Relaxed structures: β-Al0.5In0.25Ga1.25O3/β-Al1.5In0.25Ga0.25O3 on β-Al1.25In0.5Ga0.25O3(−201)

Each layer is strained to the substrate's lattice, and an alloy is one ordered cell. In a superlattice, the layers' middles were held while the interfaces relaxed.

A superlattice of the two layers (Al24Ga18In6O72), relaxed in r2SCAN:
120
Lattice="14.911 0 0 0 3.052 0 5.9203 0 27.6735" pbc="T T T"
In 5.087 0 0
O 10.872 1.526 0.946
O 3.14 0 1.04
O 13.188 0 0.96
O 0.801 1.526 1.236
O 5.879 1.526 1.157
O 8.49 0 1.25
Ga 14.851 0 1.796
Ga 7.58 1.526 1.769
Ga 11.096 1.526 2.799
Ga 3.388 0 2.903
O 10.254 0 3.389
O 2.539 1.526 3.487
O 7.405 1.526 3.629
O 15.11 0 3.664
O 12.723 1.526 3.651
O 5.032 0 3.752
In 8.54 0 4.675
Ga 13.387 0 4.662
Al 1.137 1.526 4.67
Al 5.694 1.526 4.675
O 1.779 0 5.648
O 6.618 0 5.728
O 14.394 1.526 5.651
O 11.894 0 5.942
O 4.291 1.526 5.902
O 9.301 1.526 5.855
Ga 3.436 0 6.473
Ga 10.997 1.526 6.468
Ga 14.58 1.526 7.502
Ga 6.872 0 7.591
O 13.721 0 8.065
O 6.018 1.526 8.169
O 3.681 0 8.345
O 10.871 1.526 8.325
O 16.203 1.526 8.347
O 8.512 0 8.442
In 12.014 0 9.348
Ga 16.87 0 9.35
Al 4.614 1.526 9.353
Al 9.172 1.526 9.366
O 5.255 0 10.336
O 2.962 1.526 10.335
O 10.094 0 10.399
O 12.765 1.526 10.535
O 15.368 0 10.628
O 7.766 1.526 10.582
Ga 14.463 1.526 11.136
Ga 6.916 0 11.158
Ga 3.17 1.526 12.186
Ga 10.343 0 12.256
O 17.214 0 12.746
O 9.491 1.526 12.821
O 7.178 0 13.03
O 4.794 1.526 13.04
O 14.315 1.526 12.993
O 11.966 0 13.136
Ga 5.486 0 14.037
In 15.463 0 13.997
Al 8.125 1.526 14.044
Al 12.619 1.526 14.059
O 8.813 0 14.989
O 13.549 0 15.106
O 6.496 1.526 15.053
O 16.247 1.526 15.149
O 3.964 0 15.279
O 11.18 1.526 15.263
Ga 17.947 1.526 15.721
Al 10.408 0 15.763
Al 6.653 1.526 16.844
Al 13.761 0 16.899
O 5.863 0 17.32
O 12.978 1.526 17.391
O 10.565 0 17.572
O 17.777 1.526 17.573
O 15.353 0 17.692
O 8.214 1.526 17.677
In 4.045 0 18.549
Al 8.94 0 18.578
Al 11.554 1.526 18.588
Al 16.066 1.526 18.603
O 12.255 0 19.527
O 17.012 0 19.643
O 9.915 1.526 19.572
O 4.856 1.526 19.678
O 7.5 0 19.813
O 14.631 1.526 19.819
Ga 6.562 1.526 20.25
Al 13.857 0 20.31
Al 17.22 0 21.435
Al 10.113 1.526 21.367
O 9.336 0 21.864
O 16.441 1.526 21.932
O 14.027 0 22.116
O 6.343 1.526 22.102
O 18.816 0 22.226
O 11.677 1.526 22.208
In 7.514 0 23.1
Al 12.402 0 23.114
Al 15.019 1.526 23.13
Al 19.531 1.526 23.136
O 15.722 0 24.063
O 13.379 1.526 24.114
O 5.569 0 24.196
O 8.333 1.526 24.224
O 10.968 0 24.349
O 18.1 1.526 24.362
Al 17.321 0 24.849
Ga 10.039 1.526 24.805
Al 13.556 1.526 25.91
Al 5.784 0 25.994
O 12.784 0 26.408
O 19.911 1.526 26.503
O 17.475 0 26.654
O 9.842 1.526 26.657
O 15.118 1.526 26.74
O 7.394 0 26.76
Al 15.822 0 27.652
Al 8.116 1.526 27.669
Al 18.454 1.526 27.663
